Relaxed structures from a DFT study of HCN adsorbed on Co/Si-terminated CoSi2(110)

They can include metastable forms and reference structures, such as a clean host or a free molecule. Learned potentials proposed many of the starting structures, and made any amorphous part.

A slab (CCo30HNSi60), relaxed in rev-vdW-DF2 with the first 54 atoms held:
93
Lattice="11.3475 0 0 -3.7825 10.6985 0 0 0 22.5" pbc="T T F"
Co 0 0 6
Si 6.935 0.446 6
Si 9.456 1.337 6
Co 5.043 1.783 6
Si 0.63 2.229 6
Si 3.152 3.12 6
Co -1.261 3.566 6
Si 5.674 4.012 6
Si 8.195 4.904 6
Co 3.783 5.349 6
Si -0.63 5.795 6
Si 1.891 6.687 6
Co -2.522 7.132 6
Si 4.413 7.578 6
Si 6.935 8.47 6
Co 2.522 8.915 6
Si -1.891 9.361 6
Si 0.63 10.253 6
Si 1.261 0.446 7.891
Co 8.195 0.892 7.891
Si 3.783 1.337 7.891
Si 6.304 2.229 7.891
Co 1.891 2.675 7.891
Si 8.826 3.12 7.891
Si 0 4.012 7.891
Co 6.935 4.458 7.891
Si 2.522 4.904 7.891
Si 5.043 5.795 7.891
Co 0.63 6.241 7.891
Si 7.565 6.687 7.891
Si -1.261 7.578 7.891
Co 5.674 8.024 7.891
Si 1.261 8.47 7.891
Si 3.782 9.361 7.891
Co -0.63 9.807 7.891
Si 6.304 10.253 7.891
Co 0 0 9.783
Si 6.935 0.446 9.783
Si 9.456 1.337 9.783
Co 5.043 1.783 9.783
Si 0.63 2.229 9.783
Si 3.152 3.12 9.783
Co -1.261 3.566 9.783
Si 5.674 4.012 9.783
Si 8.195 4.904 9.783
Co 3.783 5.349 9.783
Si -0.63 5.795 9.783
Si 1.891 6.687 9.783
Co -2.522 7.132 9.783
Si 4.413 7.578 9.783
Si 6.935 8.47 9.783
Co 2.522 8.915 9.783
Si -1.891 9.361 9.783
Si 0.63 10.253 9.783
Co 1.893 2.682 11.617
Co 0.636 6.249 11.618
Si 7.569 6.65 11.649
Co -0.629 9.81 11.616
Si 1.257 0.453 11.702
Co 8.218 0.878 11.7
Si 3.782 1.339 11.696
Si 6.291 2.203 11.697
Si 8.816 3.136 11.662
Si -0.004 4.011 11.681
Co 6.903 4.44 11.656
Si 2.521 4.902 11.694
Si 5.017 5.793 11.699
Si -1.271 7.58 11.686
Co 5.689 8.035 11.722
Si 1.257 8.475 11.689
Si 3.757 9.352 11.703
Si 6.342 10.271 11.699
Si 6.875 0.416 13.494
Si 0.632 2.254 13.546
Co 10.071 3.568 13.519
Si 5.624 3.99 13.495
Si 8.218 4.912 13.521
Si -0.654 5.791 13.495
Co 8.796 7.127 13.525
Si 4.309 7.544 13.478
Si -1.873 9.332 13.536
Co 0.079 0.03 13.61
Si 9.401 1.378 13.627
Co 5.016 1.766 13.574
Si 3.078 3.081 13.563
Co 3.742 5.326 13.578
Si 1.82 6.658 13.555
Si 6.919 8.41 13.638
Co 2.464 8.9 13.577
Si 0.548 10.23 13.558
N 6.571 9.597 14.864
C 9.951 0.157 15.02
H 10.055 0.601 16.025

A slab (CCo30HNSi60), relaxed in rev-vdW-DF2 with the first 54 atoms held:
93
Lattice="11.3475 0 0 -3.7825 10.6985 0 0 0 22.5" pbc="T T F"
Co 0 0 6
Si 6.935 0.446 6
Si 9.456 1.337 6
Co 5.043 1.783 6
Si 0.63 2.229 6
Si 3.152 3.12 6
Co -1.261 3.566 6
Si 5.674 4.012 6
Si 8.195 4.904 6
Co 3.783 5.349 6
Si -0.63 5.795 6
Si 1.891 6.687 6
Co -2.522 7.132 6
Si 4.413 7.578 6
Si 6.935 8.47 6
Co 2.522 8.915 6
Si -1.891 9.361 6
Si 0.63 10.253 6
Si 1.261 0.446 7.891
Co 8.195 0.892 7.891
Si 3.783 1.337 7.891
Si 6.304 2.229 7.891
Co 1.891 2.675 7.891
Si 8.826 3.12 7.891
Si 0 4.012 7.891
Co 6.935 4.458 7.891
Si 2.522 4.904 7.891
Si 5.043 5.795 7.891
Co 0.63 6.241 7.891
Si 7.565 6.687 7.891
Si -1.261 7.578 7.891
Co 5.674 8.024 7.891
Si 1.261 8.47 7.891
Si 3.782 9.361 7.891
Co -0.63 9.807 7.891
Si 6.304 10.253 7.891
Co 0 0 9.783
Si 6.935 0.446 9.783
Si 9.456 1.337 9.783
Co 5.043 1.783 9.783
Si 0.63 2.229 9.783
Si 3.152 3.12 9.783
Co -1.261 3.566 9.783
Si 5.674 4.012 9.783
Si 8.195 4.904 9.783
Co 3.783 5.349 9.783
Si -0.63 5.795 9.783
Si 1.891 6.687 9.783
Co -2.522 7.132 9.783
Si 4.413 7.578 9.783
Si 6.935 8.47 9.783
Co 2.522 8.915 9.783
Si -1.891 9.361 9.783
Si 0.63 10.253 9.783
Co 1.845 2.67 11.616
Co 6.932 4.465 11.584
Co 0.664 6.241 11.599
Co -0.611 9.802 11.648
Si 1.276 0.442 11.659
Co 8.197 0.906 11.748
Si 3.741 1.35 11.667
Si 6.28 2.247 11.719
Si 8.819 3.142 11.712
Si -0.004 4.035 11.682
Si 2.534 4.878 11.69
Si 5.034 5.763 11.706
Si 7.595 6.672 11.703
Si -1.236 7.557 11.685
Co 5.679 8 11.675
Si 1.259 8.466 11.659
Si 3.792 9.365 11.701
Si 6.297 10.242 11.7
Si 6.758 0.451 13.541
Si 9.592 1.448 13.547
Co 4.861 1.943 13.527
Co -1.272 3.798 13.533
Si 4.339 7.495 13.508
Si 7.057 8.445 13.5
Co 2.461 8.862 13.492
Si -1.862 9.278 13.542
Co -3.699 10.677 13.492
Si 0.571 2.3 13.611
Si 2.867 3.077 13.649
Si 5.799 4.054 13.578
Si 8.045 4.863 13.591
Co 3.8 5.193 13.572
Si -0.391 5.909 13.625
Si 1.937 6.607 13.572
Co -2.424 7.005 13.571
Si 0.617 10.336 13.587
N 7.454 0.786 15.13
C 8.662 1.211 15.199
H 9.126 1.423 16.179

A slab (CCo30HNSi60), relaxed in rev-vdW-DF2 with the first 54 atoms held:
93
Lattice="11.3475 0 0 -3.7825 10.6985 0 0 0 22.5" pbc="T T F"
Co 0 0 6
Si 6.935 0.446 6
Si 9.456 1.337 6
Co 5.043 1.783 6
Si 0.63 2.229 6
Si 3.152 3.12 6
Co -1.261 3.566 6
Si 5.674 4.012 6
Si 8.195 4.904 6
Co 3.783 5.349 6
Si -0.63 5.795 6
Si 1.891 6.687 6
Co -2.522 7.132 6
Si 4.413 7.578 6
Si 6.935 8.47 6
Co 2.522 8.915 6
Si -1.891 9.361 6
Si 0.63 10.253 6
Si 1.261 0.446 7.891
Co 8.195 0.892 7.891
Si 3.783 1.337 7.891
Si 6.304 2.229 7.891
Co 1.891 2.675 7.891
Si 8.826 3.12 7.891
Si 0 4.012 7.891
Co 6.935 4.458 7.891
Si 2.522 4.904 7.891
Si 5.043 5.795 7.891
Co 0.63 6.241 7.891
Si 7.565 6.687 7.891
Si -1.261 7.578 7.891
Co 5.674 8.024 7.891
Si 1.261 8.47 7.891
Si 3.782 9.361 7.891
Co -0.63 9.807 7.891
Si 6.304 10.253 7.891
Co 0 0 9.783
Si 6.935 0.446 9.783
Si 9.456 1.337 9.783
Co 5.043 1.783 9.783
Si 0.63 2.229 9.783
Si 3.152 3.12 9.783
Co -1.261 3.566 9.783
Si 5.674 4.012 9.783
Si 8.195 4.904 9.783
Co 3.783 5.349 9.783
Si -0.63 5.795 9.783
Si 1.891 6.687 9.783
Co -2.522 7.132 9.783
Si 4.413 7.578 9.783
Si 6.935 8.47 9.783
Co 2.522 8.915 9.783
Si -1.891 9.361 9.783
Si 0.63 10.253 9.783
Si 2.527 4.837 11.636
Co 5.596 8.053 11.619
Co -0.607 9.797 11.614
Si 1.251 0.41 11.701
Co 8.195 0.887 11.658
Si 3.814 1.347 11.696
Si 6.312 2.25 11.688
Co 1.881 2.631 11.653
Si 8.84 3.124 11.69
Si 0.002 3.997 11.681
Co 6.983 4.489 11.653
Si 5.064 5.805 11.656
Co 0.627 6.222 11.716
Si 7.519 6.749 11.673
Si -1.277 7.593 11.715
Si 1.267 8.483 11.684
Si 6.308 10.247 11.688
Si 3.698 9.367 11.768
Si 2.051 6.651 13.382
Si 6.941 0.448 13.528
Si 9.501 1.32 13.54
Si 0.58 2.183 13.53
Si 3.185 3.146 13.492
Co 10.073 3.591 13.537
Si 5.721 4.022 13.527
Co 3.842 5.338 13.479
Co 8.655 7.378 13.532
Co 5.077 1.813 13.578
Si 8.231 5.062 13.57
Si -0.732 5.913 13.628
Si 4.378 7.611 13.614
Si 6.649 8.461 13.632
Si -1.746 9.495 13.608
Si 0.532 10.363 13.561
Co 7.576 10.583 13.576
Co 2.358 8.979 13.711
N 1.23 7.57 14.668
C 0.028 7.124 14.951
H -0.541 7.56 15.787
